Relaxed surfaces of Tl2TiO3 (Pnma)

Miller indices refer to the conventional cell with roughly a = 12.4 Å, b = 3.8 Å, c = 9.6 Å. A slab's termination, or an adsorbate's site, needn't be the most stable one. Unless it was free, the lattice is the bulk crystal's, which may come from another functional.

A (101) slab (24 O, 8 Ti and 16 Tl atoms), relaxed in r2SCAN+rVV10:
48
Lattice="3.7414 0 0 0 15.701 0 0 0 29.4236" pbc="T T F"
Tl 0.935 12.959 7.363
Tl 0.935 6.25 7.717
O 2.806 14.253 8.119
O 2.806 7.409 8.725
Tl 2.806 2.625 8.804
Tl 2.806 10.658 9.935
Ti 2.806 14.581 9.873
O 0.935 14.058 10.137
O 2.806 0.639 10.216
O 0.935 3.164 10.388
Ti 2.806 7.127 10.481
O 0.935 6.699 10.775
O 2.806 5.153 10.962
Ti 0.935 4.723 11.304
O 2.806 8.721 11.353
O 0.935 11.271 11.584
O 2.806 13.516 11.626
Tl 0.935 1.209 11.815
Ti 0.935 13.023 11.884
Tl 0.935 9.152 12.945
O 0.935 4.443 13.06
O 0.935 13.391 13.673
Tl 2.806 5.939 13.991
Tl 2.806 14.911 14.366
Tl 0.935 2.81 15.057
Tl 0.935 11.782 15.432
O 2.806 4.33 15.751
O 2.806 13.279 16.363
Tl 2.806 8.57 16.479
Ti 2.806 4.698 17.54
Tl 2.806 0.812 17.609
O 0.935 4.206 17.798
O 2.806 6.451 17.84
O 0.935 9.001 18.071
Ti 2.806 12.999 18.12
O 0.935 12.569 18.461
O 2.806 11.022 18.649
Ti 0.935 10.594 18.942
O 2.806 14.558 19.035
O 0.935 1.382 19.208
O 2.806 3.664 19.287
Tl 0.935 7.064 19.489
Ti 0.935 3.141 19.551
Tl 0.935 15.097 20.619
O 0.935 10.313 20.698
O 0.935 3.468 21.305
Tl 2.806 11.472 21.706
Tl 2.806 4.762 22.061

A (001) slab (24 O, 8 Ti and 16 Tl atoms), relaxed in r2SCAN+rVV10:
48
Lattice="3.7414 0 0 0 12.4004 0 0 0 36.2921" pbc="T T F"
Tl 2.806 11.427 7.827
Tl 0.935 2.834 8.928
O 0.935 10.541 9.023
O 2.806 2.819 10.432
Ti 0.935 11.2 10.684
O 2.806 11.715 10.769
O 0.935 0.845 10.965
Ti 2.806 1.26 11.343
Tl 0.935 7.49 11.962
O 0.935 9.964 11.974
O 2.806 1.678 13.07
Tl 2.806 4.203 13.073
O 2.806 7.966 13.562
Tl 2.806 10.38 13.627
Tl 0.935 1.156 14.673
O 0.935 3.614 14.797
O 0.935 6.69 15.185
Ti 2.806 7.254 15.228
Ti 0.935 4.858 16.06
O 2.806 5.423 16.147
O 2.806 8.565 16.435
Tl 2.806 11.102 17.127
O 0.935 4.092 17.723
Tl 0.935 7.956 18.075
Tl 0.935 1.756 18.217
O 0.935 10.292 18.569
Tl 2.806 4.902 19.166
O 2.806 2.364 19.857
O 2.806 11.623 20.145
Ti 0.935 11.058 20.232
O 0.935 0.49 21.107
Ti 2.806 1.054 21.064
O 0.935 9.815 21.495
Tl 0.935 7.356 21.619
O 2.806 1.766 22.73
Tl 2.806 4.179 22.666
O 2.806 7.879 23.222
Tl 2.806 10.403 23.219
Tl 0.935 1.29 24.33
O 0.935 3.764 24.318
Ti 2.806 7.46 24.949
O 0.935 7.045 25.327
O 2.806 5.515 25.523
Ti 0.935 5 25.608
O 2.806 9.02 25.86
O 0.935 4.34 27.269
Tl 0.935 9.034 27.364
Tl 2.806 5.227 28.465

A (102) slab (36 O, 12 Ti and 24 Tl atoms), relaxed in r2SCAN+rVV10 with the first 48 atoms held:
72
Lattice="3.7414 0 0 0 26.6051 0 0 0 32.6796" pbc="T T F"
Ti 2.806 0.41 11.761
Tl 0.935 7.856 11.839
Tl 2.806 4.559 11.935
O 0.935 26.464 11.901
O 0.935 16.514 11.986
O 2.806 2.048 12.437
O 0.935 23.456 12.736
O 2.806 8.99 13.188
Tl 0.935 20.945 13.238
Tl 0.935 14.321 13.31
Tl 2.806 17.648 13.334
O 2.806 25.646 13.272
Ti 0.935 25.094 13.412
O 0.935 4.419 13.578
Tl 0.935 2.121 14.198
O 2.806 15.534 14.427
O 2.806 6.208 14.601
Ti 2.806 8.238 14.792
Ti 0.935 5.706 14.87
O 0.935 7.737 15.061
O 0.935 25.016 15.235
Tl 2.806 11.824 15.464
O 2.806 9.526 16.084
Ti 2.806 15.456 16.25
Tl 0.935 22.901 16.328
O 0.935 14.904 16.389
Tl 2.806 19.605 16.424
Tl 2.806 26.228 16.352
O 0.935 4.954 16.474
O 2.806 17.093 16.926
O 0.935 11.897 17.225
Tl 0.935 9.385 17.727
O 2.806 24.036 17.676
Tl 0.935 2.762 17.799
Tl 2.806 6.089 17.823
O 2.806 14.086 17.761
Ti 0.935 13.535 17.901
O 0.935 19.464 18.067
Tl 0.935 17.166 18.687
O 2.806 3.974 18.916
O 2.806 21.253 19.09
Ti 2.806 23.284 19.281
Ti 0.935 20.752 19.359
O 0.935 22.783 19.55
O 0.935 13.457 19.723
Tl 2.806 0.264 19.952
O 2.806 24.571 20.573
Tl 2.806 14.669 20.841
Tl 0.935 20.14 7.295
Tl 2.806 16.539 7.601
O 2.806 20.633 8.709
Tl 0.935 26.02 8.904
O 0.935 16.113 9.003
O 2.806 0.438 9.967
O 2.806 17.794 10.113
Ti 2.806 19.812 10.296
Ti 0.935 17.264 10.384
O 0.935 19.321 10.489
Tl 2.806 23.367 10.949
O 2.806 21.069 11.605
Ti 2.806 3.928 20.738
O 0.935 3.398 20.88
O 0.935 20.006 20.97
Tl 0.935 7.155 21.131
O 2.806 5.629 21.271
O 0.935 0.309 21.661
O 2.806 2.521 22.197
Tl 0.935 24.529 22.244
Tl 2.806 20.72 22.325
Ti 0.935 1.965 22.352
O 0.935 1.999 24.134
Tl 2.806 3.241 24.963

A (302) slab (48 O, 16 Ti and 32 Tl atoms), relaxed in r2SCAN+rVV10 with the first 61 atoms held:
96
Lattice="3.7414 0 0 0 38.0766 0 0 0 31.9714" pbc="T T F"
Tl 0.935 12.302 11.871
Tl 2.806 18.429 12.126
Tl 0.935 32.731 12.135
O 2.806 13.898 12.285
O 2.806 29.578 12.771
O 0.935 36.303 12.806
Ti 2.806 23.021 12.91
Ti 0.935 29.157 13.154
O 0.935 27.394 13.33
O 0.935 22.706 13.384
O 2.806 24.765 13.443
Tl 2.806 37.939 13.461
Tl 0.935 5.906 13.623
O 0.935 19.08 13.641
O 2.806 21.14 13.699
O 2.806 16.451 13.753
Ti 2.806 14.688 13.929
Ti 0.935 20.825 14.173
O 2.806 7.543 14.277
O 0.935 14.268 14.312
O 0.935 29.948 14.798
Tl 2.806 11.115 14.948
Tl 0.935 25.416 14.958
Tl 0.935 34.994 15.008
Tl 2.806 31.544 15.212
Tl 2.806 3.045 15.262
Tl 0.935 17.346 15.272
O 2.806 36.59 15.421
O 2.806 14.193 15.908
O 0.935 20.918 15.942
Ti 2.806 7.636 16.047
Ti 0.935 13.773 16.291
O 0.935 7.321 16.52
O 0.935 12.01 16.467
O 2.806 9.381 16.579
Tl 2.806 22.555 16.597
O 0.935 3.696 16.777
O 2.806 5.755 16.836
Tl 0.935 28.599 16.759
O 2.806 1.067 16.889
Ti 2.806 37.38 17.065
Ti 0.935 5.44 17.309
O 2.806 30.235 17.414
O 0.935 36.96 17.449
O 0.935 14.563 17.935
Tl 0.935 10.032 18.094
Tl 0.935 19.609 18.144
Tl 2.806 33.807 18.085
Tl 2.806 16.159 18.349
Tl 0.935 1.962 18.408
Tl 2.806 25.737 18.399
O 2.806 21.205 18.558
O 2.806 36.885 19.044
O 0.935 5.534 19.079
Ti 2.806 30.328 19.183
Ti 0.935 36.465 19.427
O 0.935 34.702 19.603
Tl 2.806 7.17 19.733
O 0.935 30.013 19.657
O 2.806 32.073 19.716
O 2.806 28.448 19.972
Tl 0.935 36.819 6.901
O 2.806 37.974 7.859
Tl 0.935 27.926 8.721
Tl 2.806 33.684 8.974
O 2.806 29.347 9.168
Ti 2.806 0.174 9.619
O 2.806 1.902 10.138
O 0.935 37.955 10.088
Tl 0.935 21.69 10.233
O 0.935 34.444 10.454
O 2.806 36.491 10.623
O 2.806 31.899 10.661
Ti 2.806 30.113 10.781
Ti 0.935 36.168 11.029
O 2.806 22.926 11.137
O 0.935 29.67 11.178
Tl 0.935 2.553 11.438
Tl 2.806 26.491 11.794
O 0.935 26.386 19.9
O 2.806 23.829 20.063
Ti 2.806 22.047 20.173
Ti 0.935 28.124 20.42
O 0.935 21.745 20.542
O 0.935 37.278 21.023
Tl 0.935 32.849 21.211
Tl 2.806 0.598 21.509
Tl 0.935 24.682 21.604
Tl 2.806 17.392 21.735
O 0.935 18.859 21.893
O 2.806 21.137 21.966
Ti 0.935 20.625 22.229
O 0.935 28.217 22.195
Tl 2.806 29.508 23.02
O 0.935 21.046 23.961
Tl 2.806 22.441 24.527
